Relaxed structures from a DFT study of an O vacancy in amorphous In-Ga oxide (In:Ga = 1:1)

They can include metastable forms and reference structures, such as a clean host or a free molecule. Learned potentials proposed many of the starting structures, and made any amorphous part.

A periodic cell (Ga36In36O107), relaxed in r2SCAN:
179
Lattice="13.2648 0 0 0 13.2648 0 0 0 13.2648" pbc="T T T"
In 3.873 0.282 0.171
In 3.3 3.397 0.229
O 8.022 4.676 0.218
Ga 6.911 3.149 0.289
O 1.19 3.743 0.427
O 7.685 11.907 0.688
O 8.064 1.845 0.84
Ga 7.031 6.139 0.759
In 7.53 9.686 0.818
In 12.671 2.55 0.942
O 8.092 7.649 0.931
O 11.866 8.208 0.909
O 9.608 9.847 0.936
O 5.285 3.199 1.081
In 4.163 10.013 1.326
Ga 10.465 11.469 1.342
O 3.338 5.183 1.397
O 4.527 12.033 1.406
O 2.865 1.571 1.461
O 10.576 2.684 1.478
O 4.12 7.988 1.534
In 0.593 8.457 1.519
O 1.903 10.161 1.609
In 0.825 12.114 1.553
O 10.222 5.503 1.69
O 13.139 0.709 1.927
Ga 6.313 12.142 1.915
In 10.067 7.743 1.954
O 9.924 13.017 2.184
O 12.139 11.368 2.279
In 1.465 4.809 2.458
O 6.437 5.757 2.484
O 0.746 6.72 2.556
O 6.621 10.425 2.572
O 13.06 3.599 2.729
O 6.445 0.447 2.793
In 8.393 1.136 2.792
Ga 10.224 3.953 2.807
In 4.88 4.209 2.885
Ga 2.486 1.751 3.242
In 11.592 0.308 3.286
O 10.515 9.463 3.351
O 2.893 3.523 3.455
O 1.615 12.147 3.526
In 4.254 7.58 3.557
O 4.193 9.85 3.561
O 8.896 2.955 3.738
O 0.237 9.22 3.682
O 9.014 7.38 3.809
Ga 7.273 6.644 3.871
In 2.171 10.138 3.924
Ga 12.07 10.353 3.911
O 5.881 2.932 4.336
O 4.308 5.626 4.324
O 10.978 4.512 4.391
O 6.147 7.971 4.385
O 3.538 0.873 4.465
O 1.025 1.63 4.598
In 0.428 7.155 4.59
O 2.472 7.944 4.634
In 6.079 10.12 4.606
In 5.558 0.846 4.662
O 11.322 1.805 4.666
O 8.779 0.476 4.839
In 12.798 3.402 4.765
O 1.155 5.159 4.809
O 12.367 12.16 4.824
Ga 9.644 9.089 4.894
Ga 0.757 13.04 4.868
O 7.771 5.405 5.145
O 6.129 12.185 5.219
In 9.926 6.026 5.305
O 11.783 7.079 5.32
Ga 9.559 2.106 5.388
Ga 2.917 5.118 5.423
O 8.209 10.16 5.436
Ga 6.86 3.873 5.565
O 11.404 9.867 5.725
O 2.317 10.125 6.012
In 8.024 12.247 6.116
In 2.651 1.572 6.273
O 7.914 2.632 6.433
O 9.552 7.981 6.44
Ga 2.612 8.291 6.526
O 1.629 13.026 6.488
O 2.688 3.665 6.588
O 3.381 6.495 6.728
O 5.889 9.433 6.721
O 12.817 3.88 6.887
O 5.617 4.387 6.928
O 0.849 7.762 6.922
O 4.606 1.425 7.038
In 11.657 11.481 6.95
In 11.664 8.131 7.097
O 9.926 5.2 7.219
Ga 2.172 11.435 7.231
O 10.278 2.331 7.257
In 7.805 8.819 7.269
O 9.734 12.336 7.321
O 12.127 0.145 7.415
In 5.235 6.361 7.566
Ga 1.193 3.78 7.738
Ga 11.147 3.914 7.737
O 7.209 6.846 7.834
O 3.885 11.722 7.818
Ga 4.946 3.028 7.953
Ga 4.865 10.175 7.994
O 6.9 12.294 7.992
O 3.547 8.828 8.096
O 0.555 11.251 8.118
Ga 10.493 0.687 8.219
O 1.403 2.019 8.283
Ga 8.091 2.42 8.291
Ga 8.606 5.743 8.444
Ga 0.849 6.831 8.525
O 12.297 6.842 8.608
O 11.511 9.757 8.554
In 5.13 13.239 8.63
O 8.389 10.09 8.748
O 1.705 5.213 8.845
In 0.225 0.185 8.912
O 6.351 2.34 8.924
O 8.789 0.866 9.04
O 8.466 4.029 9.22
Ga 8.3 12.139 9.228
O 3.782 3.364 9.412
O 9.563 7.008 9.397
O 11.418 4.199 9.518
O 4.8 6.038 9.614
Ga 9.974 9.941 9.627
O 11.595 1.061 9.796
O 1.417 8.017 9.848
In 0.062 10.082 9.774
O 5.085 10.169 9.846
Ga 3.274 5.081 9.997
O 10.035 11.766 9.97
O 1.984 0.086 10.087
In 3.298 9.037 10.202
In 2.288 2.111 10.305
In 11.339 6.147 10.301
O 12.978 12.049 10.704
In 5.484 1.611 10.834
O 7.507 5.89 10.849
O 1.928 10.445 10.827
O 7.358 11.661 10.913
In 11.678 2.8 11.013
O 0.576 3.031 10.981
Ga 8.699 7.399 11.042
O 7.018 8.321 11.013
Ga 8.044 4.137 11.077
Ga 5.804 6.831 11.13
O 13.249 6.024 11.233
O 9.677 9.043 11.202
Ga 6.368 10.074 11.161
O 12.579 8.879 11.306
Ga 1.479 12.128 11.379
In 11.063 12.885 11.426
O 4.157 7.771 11.507
Ga 0.67 7.67 11.562
O 6.69 3.061 11.702
O 2.685 4.968 11.746
O 9.616 3.41 11.928
O 3.608 1.934 11.978
O 10.087 6.373 12.007
O 9.139 0.405 12.102
Ga 0.65 4.532 12.089
Ga 7.525 12.833 12.39
O 5.84 0.374 12.516
O 11.542 1.394 12.629
O 11.997 4.181 12.732
In 11.092 9.4 12.659
O 5.608 6.117 12.86
O 5.786 9.975 12.944
O 11.314 11.476 12.951
O 1.626 7.702 13.075
O 1.957 12.574 13.067
Ga 9.703 1.852 13.176
Ga 10.203 4.893 13.173
In 3.552 6.722 13.233

A periodic cell (Ga36In36O107), relaxed in HSE06:
179
Lattice="13.2648 0 0 0 13.2648 0 0 0 13.2648" pbc="T T T"
In 3.862 0.272 0.166
In 3.289 3.384 0.248
O 7.998 4.678 0.216
Ga 6.907 3.148 0.294
O 1.183 3.729 0.414
O 7.684 11.898 0.682
Ga 7.03 6.14 0.772
In 7.53 9.68 0.841
O 8.078 1.864 0.855
In 12.673 2.55 0.939
O 11.854 8.224 0.915
O 9.603 9.844 0.943
O 8.088 7.651 0.966
O 5.281 3.22 1.085
Ga 10.467 11.463 1.345
O 3.317 5.184 1.368
In 4.155 10.012 1.355
O 4.53 12.021 1.383
O 2.88 1.556 1.464
O 10.591 2.686 1.469
In 0.586 8.448 1.519
O 4.095 7.996 1.557
O 1.894 10.146 1.621
In 0.831 12.101 1.563
O 10.216 5.499 1.669
O 13.124 0.69 1.902
Ga 6.31 12.137 1.895
In 10.063 7.744 1.956
O 9.932 12.994 2.221
O 12.149 11.346 2.26
In 1.467 4.819 2.453
O 6.442 5.755 2.497
O 0.734 6.72 2.561
O 6.61 10.431 2.575
O 13.095 3.581 2.726
O 6.465 0.435 2.778
In 8.407 1.125 2.791
Ga 10.216 3.951 2.79
In 4.886 4.212 2.889
Ga 2.495 1.761 3.241
In 11.608 0.31 3.278
O 2.901 3.529 3.413
O 10.522 9.45 3.361
O 1.627 12.131 3.521
In 4.255 7.589 3.572
O 4.189 9.854 3.577
O 8.912 2.939 3.729
O 0.242 9.217 3.692
O 9.024 7.368 3.816
Ga 7.277 6.644 3.881
In 2.169 10.128 3.938
Ga 12.075 10.349 3.903
O 5.888 2.926 4.341
O 4.289 5.629 4.303
O 10.988 4.529 4.358
O 6.15 7.979 4.374
O 3.555 0.901 4.469
In 5.566 0.836 4.62
O 1.037 1.619 4.58
O 11.323 1.806 4.643
In 0.431 7.154 4.59
O 2.475 7.945 4.645
In 6.083 10.127 4.608
In 12.789 3.399 4.747
O 8.751 0.485 4.848
O 1.166 5.172 4.798
O 12.38 12.167 4.801
Ga 9.647 9.095 4.9
Ga 0.776 13.034 4.857
O 7.775 5.399 5.144
O 6.14 12.193 5.208
In 9.944 6.027 5.298
O 11.797 7.081 5.342
Ga 9.56 2.096 5.384
Ga 2.917 5.137 5.429
O 8.211 10.163 5.434
Ga 6.864 3.868 5.572
O 11.412 9.878 5.726
O 2.321 10.124 6.021
In 8.022 12.248 6.122
In 2.657 1.571 6.274
O 7.933 2.652 6.447
O 9.558 7.991 6.441
Ga 2.614 8.289 6.537
O 1.653 13.022 6.467
O 2.669 3.662 6.564
O 3.418 6.504 6.72
O 5.905 9.461 6.73
O 12.821 3.873 6.865
O 5.611 4.368 6.935
O 0.861 7.751 6.932
In 11.65 11.486 6.943
O 4.578 1.422 7.08
In 11.664 8.143 7.099
O 10.306 2.318 7.23
O 9.934 5.19 7.201
Ga 2.179 11.438 7.236
In 7.805 8.817 7.267
O 9.742 12.344 7.301
O 12.134 0.122 7.437
In 5.244 6.324 7.592
Ga 1.192 3.775 7.726
Ga 11.153 3.9 7.718
O 7.21 6.84 7.817
O 3.889 11.715 7.838
Ga 4.943 3.016 7.973
Ga 4.86 10.163 8.006
O 6.906 12.318 7.994
O 3.54 8.83 8.108
O 0.576 11.266 8.139
Ga 10.493 0.687 8.211
O 1.398 2.02 8.284
Ga 8.076 2.422 8.302
Ga 8.611 5.731 8.418
Ga 0.841 6.84 8.537
O 12.291 6.874 8.62
O 11.521 9.773 8.553
In 5.125 13.234 8.64
O 8.403 10.09 8.729
O 1.697 5.22 8.827
In 0.217 0.188 8.931
O 6.348 2.35 8.943
O 8.795 0.872 9.025
O 8.456 4.036 9.221
Ga 8.29 12.144 9.234
O 3.759 3.376 9.404
O 9.557 6.978 9.389
O 11.419 4.185 9.502
O 4.787 6.041 9.625
Ga 9.978 9.954 9.62
O 11.591 1.06 9.796
In 0.063 10.105 9.786
O 1.415 8.014 9.864
O 5.083 10.15 9.857
Ga 3.257 5.087 9.994
O 10.019 11.774 9.972
O 1.959 0.109 10.111
In 3.289 9.039 10.208
In 2.289 2.12 10.305
In 11.332 6.122 10.282
O 12.973 12.058 10.718
In 5.479 1.595 10.849
O 1.935 10.461 10.813
O 7.492 5.891 10.865
O 7.347 11.657 10.914
In 11.69 2.798 11.006
O 0.577 3.036 10.966
Ga 8.699 7.389 11.022
O 7.024 8.321 11.014
Ga 8.031 4.142 11.084
Ga 5.799 6.842 11.146
O 13.226 6.031 11.243
O 9.707 9.022 11.177
Ga 6.362 10.067 11.176
O 12.608 8.929 11.337
Ga 1.474 12.131 11.386
In 11.046 12.893 11.426
O 4.143 7.771 11.507
Ga 0.655 7.673 11.567
O 6.695 3.042 11.707
O 2.661 4.97 11.732
O 9.611 3.424 11.929
O 3.604 1.938 11.984
O 10.088 6.36 11.981
O 9.126 0.413 12.107
Ga 0.661 4.533 12.075
Ga 7.521 12.826 12.39
O 5.833 0.364 12.527
O 11.53 1.402 12.614
O 12 4.17 12.718
In 11.083 9.404 12.658
O 5.604 6.159 12.881
O 11.268 11.476 12.938
O 5.801 9.959 12.961
O 1.612 7.694 13.08
O 1.957 12.555 13.077
Ga 9.699 1.87 13.163
Ga 10.222 4.896 13.155
In 3.548 6.739 13.244

A periodic cell (Ga36In36O107), relaxed in r2SCAN:
179
Lattice="13.2648 0 0 0 13.2648 0 0 0 13.2648" pbc="T T T"
In 3.835 0.256 0.086
O 7.949 4.631 0.143
Ga 6.907 3.074 0.312
In 3.315 3.39 0.282
O 1.221 3.742 0.408
Ga 6.942 6.071 0.698
O 7.661 11.89 0.68
O 7.997 7.572 0.806
In 7.498 9.655 0.849
O 8.11 1.824 0.866
In 12.736 2.543 0.924
O 11.843 8.24 0.937
O 9.558 9.635 1.038
O 5.301 3.184 1.124
In 4.139 10.008 1.3
O 2.872 1.535 1.433
O 3.351 5.196 1.413
O 4.517 12.038 1.362
O 10.646 2.584 1.511
O 4.15 7.977 1.52
In 0.563 8.459 1.547
In 0.882 12.125 1.537
O 10.234 5.4 1.617
O 1.919 10.129 1.612
In 9.983 7.568 1.726
Ga 10.406 11.237 1.701
O 13.241 0.752 1.937
Ga 6.294 12.146 1.906
O 12.275 11.426 2.31
O 9.913 12.933 2.346
In 1.488 4.822 2.462
O 6.473 5.769 2.476
O 0.716 6.715 2.573
O 6.663 10.467 2.617
O 13.082 3.613 2.725
O 6.464 0.445 2.794
In 8.43 1.107 2.826
Ga 10.275 3.892 2.811
In 4.923 4.221 2.912
In 11.652 0.342 3.227
Ga 2.517 1.744 3.197
O 2.928 3.513 3.435
O 10.41 10.131 3.44
In 4.317 7.591 3.543
O 4.226 9.852 3.541
O 1.692 12.126 3.502
O 9.128 7.518 3.702
O 0.213 9.236 3.718
O 8.94 2.945 3.76
Ga 7.362 6.718 3.801
In 2.194 10.101 3.897
Ga 12.153 10.498 4.013
O 4.356 5.641 4.332
O 6.223 8.019 4.338
O 3.559 0.854 4.415
O 5.955 2.98 4.363
O 11.008 4.557 4.37
In 5.588 0.889 4.646
O 1.064 1.639 4.596
In 0.449 7.158 4.609
O 2.506 7.917 4.602
In 6.074 10.174 4.636
O 11.355 1.812 4.655
In 12.814 3.428 4.764
O 1.198 5.154 4.824
Ga 0.861 13.034 4.826
O 8.671 0.567 4.92
Ga 9.669 9.245 4.853
O 12.439 12.26 4.886
O 7.849 5.472 5.081
In 9.967 6.078 5.309
O 11.797 7.135 5.311
O 6.128 12.239 5.325
Ga 9.608 2.11 5.433
Ga 2.962 5.161 5.429
O 8.195 10.218 5.492
Ga 6.948 3.933 5.576
O 11.456 9.948 5.795
O 2.396 10.105 5.965
In 8.099 12.265 6.145
In 2.64 1.602 6.195
O 9.563 8.043 6.355
O 8.017 2.757 6.525
Ga 2.642 8.289 6.508
O 1.659 12.991 6.497
O 2.807 3.699 6.61
O 3.439 6.52 6.721
O 5.883 9.376 6.732
O 4.65 1.522 6.825
O 12.86 3.901 6.894
O 0.884 7.745 6.888
O 5.724 4.409 6.99
In 11.835 11.592 7.047
In 11.674 8.206 7.084
O 10.46 2.258 7.239
O 9.923 5.182 7.228
Ga 2.195 11.365 7.235
O 9.932 12.526 7.229
In 7.827 8.82 7.261
In 5.272 6.389 7.597
Ga 1.254 3.799 7.727
Ga 11.177 3.917 7.748
O 3.936 11.676 7.721
O 7.253 6.849 7.836
Ga 4.848 3.078 7.892
Ga 4.863 10.118 8.014
O 6.961 12.284 7.997
O 1.442 1.992 8.123
O 3.514 8.822 8.119
O 0.625 11.014 8.105
In 5.188 0.011 8.198
Ga 10.315 0.72 8.344
Ga 7.934 2.469 8.375
In 0.058 0.262 8.478
Ga 8.619 5.725 8.483
Ga 0.848 6.841 8.503
O 12.293 6.842 8.551
O 11.469 9.755 8.597
O 8.376 10.119 8.739
O 1.727 5.239 8.814
O 6.178 2.123 8.868
O 8.64 0.908 9.085
O 8.333 4.043 9.295
O 3.763 3.39 9.393
O 9.562 7.014 9.426
Ga 8.188 12.104 9.371
O 11.375 4.198 9.541
O 4.794 6.059 9.628
Ga 9.95 9.966 9.649
O 11.548 0.994 9.72
O 4.103 0.563 9.826
In 0.016 9.965 9.81
O 1.395 7.985 9.872
O 5.054 10.171 9.857
Ga 3.263 5.083 9.997
O 9.943 11.808 9.98
O 1.301 0.111 10.126
In 2.365 1.856 10.19
In 3.245 9.067 10.221
In 11.369 6.199 10.291
O 0.683 3.01 10.849
O 1.871 10.449 10.835
In 5.4 1.763 10.889
O 7.513 5.95 10.904
In 11.798 2.736 10.954
O 6.995 8.352 11.006
O 7.255 11.682 10.968
Ga 5.777 6.866 11.13
Ga 8.699 7.439 11.078
O 12.715 11.604 11.076
Ga 8.063 4.223 11.233
O 0.006 5.941 11.196
O 9.639 9.095 11.243
Ga 6.295 10.068 11.202
O 12.446 8.655 11.272
Ga 1.226 12.075 11.392
O 4.149 7.831 11.528
In 11.011 12.795 11.534
Ga 0.641 7.59 11.584
O 6.716 3.064 11.71
O 2.69 5.035 11.746
O 3.548 1.993 12.022
O 9.664 3.417 11.954
Ga 0.761 4.464 12.006
O 10.126 6.371 12.028
O 9.107 0.446 12.071
Ga 7.507 12.88 12.428
O 5.833 0.444 12.489
O 11.568 1.36 12.58
O 12.082 4.102 12.701
In 11.116 9.488 12.667
O 5.523 6.054 12.808
O 5.753 9.957 12.985
O 1.923 12.554 13.015
Ga 10.358 4.847 13.1
O 1.587 7.697 13.096
Ga 9.739 1.85 13.164
In 3.515 6.727 13.222
O 10.997 11.478 13.181

A periodic cell (Ga36In36O107), relaxed in HSE06:
179
Lattice="13.2648 0 0 0 13.2648 0 0 0 13.2648" pbc="T T T"
In 3.827 0.245 0.085
O 7.914 4.64 0.149
Ga 6.902 3.081 0.327
In 3.3 3.366 0.311
O 1.212 3.725 0.386
Ga 6.932 6.081 0.717
O 7.644 11.883 0.683
O 8.118 1.844 0.882
In 12.735 2.545 0.921
O 7.987 7.58 0.86
In 7.493 9.654 0.882
O 11.822 8.238 0.961
O 5.294 3.195 1.136
O 9.549 9.638 1.053
In 4.126 10.002 1.314
O 4.518 12.023 1.343
O 2.881 1.514 1.44
O 3.324 5.192 1.38
O 10.656 2.605 1.486
O 4.115 7.98 1.536
In 0.554 8.45 1.545
In 0.882 12.116 1.542
O 10.226 5.402 1.593
O 1.906 10.116 1.618
In 9.971 7.566 1.749
Ga 10.425 11.232 1.696
O 13.212 0.735 1.905
Ga 6.284 12.142 1.905
O 12.283 11.409 2.303
O 9.931 12.923 2.357
In 1.491 4.839 2.457
O 6.469 5.767 2.493
O 0.708 6.721 2.582
O 6.66 10.476 2.633
O 13.118 3.602 2.718
O 6.479 0.432 2.8
In 8.44 1.085 2.821
Ga 10.258 3.894 2.79
In 4.926 4.22 2.921
In 11.664 0.338 3.227
Ga 2.525 1.752 3.201
O 2.932 3.517 3.388
O 4.225 9.855 3.546
O 10.426 10.114 3.45
O 1.699 12.114 3.494
In 4.314 7.6 3.55
O 8.953 2.92 3.747
O 9.13 7.501 3.715
O 0.223 9.241 3.732
Ga 7.358 6.715 3.817
In 2.196 10.094 3.903
Ga 12.163 10.499 4.014
O 11.009 4.575 4.332
O 4.328 5.645 4.306
O 6.217 8.023 4.335
O 3.572 0.88 4.424
O 5.955 2.975 4.373
In 5.591 0.884 4.632
O 1.078 1.627 4.581
O 11.361 1.819 4.627
In 0.45 7.164 4.612
O 2.508 7.918 4.61
In 6.075 10.179 4.643
In 12.803 3.435 4.739
O 1.202 5.171 4.809
Ga 0.883 13.029 4.819
O 8.684 0.552 4.916
Ga 9.68 9.267 4.875
O 12.456 12.267 4.865
O 7.854 5.461 5.084
In 9.983 6.085 5.301
O 11.808 7.141 5.336
O 6.14 12.25 5.322
Ga 9.613 2.093 5.42
Ga 2.955 5.183 5.432
O 8.2 10.229 5.498
Ga 6.955 3.923 5.584
O 11.467 9.971 5.812
O 2.421 10.104 5.965
In 2.64 1.604 6.2
In 8.1 12.27 6.151
O 9.569 8.058 6.359
O 8.02 2.749 6.532
Ga 2.646 8.289 6.515
O 1.685 12.984 6.479
O 2.777 3.701 6.578
O 3.476 6.53 6.712
O 5.903 9.411 6.744
O 4.634 1.516 6.855
O 12.856 3.893 6.864
O 0.897 7.738 6.894
O 5.722 4.389 6.999
In 11.848 11.618 7.047
In 11.676 8.225 7.091
O 10.469 2.244 7.21
O 9.928 5.17 7.207
Ga 2.205 11.362 7.233
O 9.932 12.524 7.234
In 7.829 8.822 7.261
In 5.28 6.352 7.619
Ga 1.248 3.798 7.707
Ga 11.178 3.897 7.72
O 3.941 11.669 7.742
O 7.251 6.846 7.817
Ga 4.862 3.059 7.914
Ga 4.858 10.107 8.028
O 6.97 12.317 8.004
O 1.432 1.993 8.111
O 3.51 8.822 8.13
O 0.652 10.996 8.111
In 5.18 0.004 8.208
Ga 10.312 0.724 8.336
Ga 7.93 2.471 8.384
In 0.063 0.255 8.499
Ga 8.617 5.711 8.453
Ga 0.84 6.855 8.514
O 12.287 6.869 8.562
O 11.48 9.76 8.609
O 8.392 10.118 8.73
O 1.715 5.245 8.791
O 6.183 2.125 8.892
O 8.651 0.922 9.087
O 8.319 4.053 9.294
O 3.743 3.403 9.374
O 9.555 6.979 9.412
Ga 8.185 12.093 9.376
O 11.38 4.166 9.515
O 4.784 6.062 9.635
Ga 9.959 9.972 9.649
O 11.559 1.004 9.692
O 4.117 0.59 9.826
In 0.016 10.001 9.826
O 1.39 7.986 9.886
O 5.048 10.157 9.871
Ga 3.245 5.092 9.984
O 9.931 11.807 10
O 1.331 0.128 10.12
In 2.376 1.872 10.183
In 3.231 9.073 10.227
In 11.355 6.15 10.259
O 0.689 3.015 10.83
O 1.876 10.466 10.836
In 5.403 1.756 10.911
In 11.822 2.721 10.939
O 7.496 5.952 10.918
O 6.995 8.35 11.006
O 7.248 11.669 10.97
O 12.727 11.667 11.047
Ga 5.767 6.877 11.143
Ga 8.697 7.424 11.05
Ga 8.046 4.231 11.246
O 13.238 5.95 11.203
O 9.659 9.065 11.223
Ga 6.285 10.056 11.22
O 12.489 8.733 11.319
Ga 1.237 12.094 11.389
O 4.13 7.834 11.525
In 11 12.788 11.55
Ga 0.625 7.594 11.585
O 6.715 3.053 11.723
O 2.664 5.055 11.721
O 3.55 1.996 12.031
O 9.647 3.433 11.962
Ga 0.768 4.469 11.988
O 10.131 6.352 11.993
O 9.098 0.435 12.092
Ga 7.499 12.864 12.43
O 5.822 0.424 12.488
O 11.549 1.363 12.554
O 12.084 4.084 12.677
In 11.09 9.458 12.681
O 5.516 6.098 12.828
O 5.762 9.937 13.006
O 1.922 12.547 13.024
Ga 9.73 1.867 13.149
Ga 10.383 4.85 13.082
O 1.567 7.68 13.101
In 3.503 6.737 13.223
O 11.001 11.449 13.169
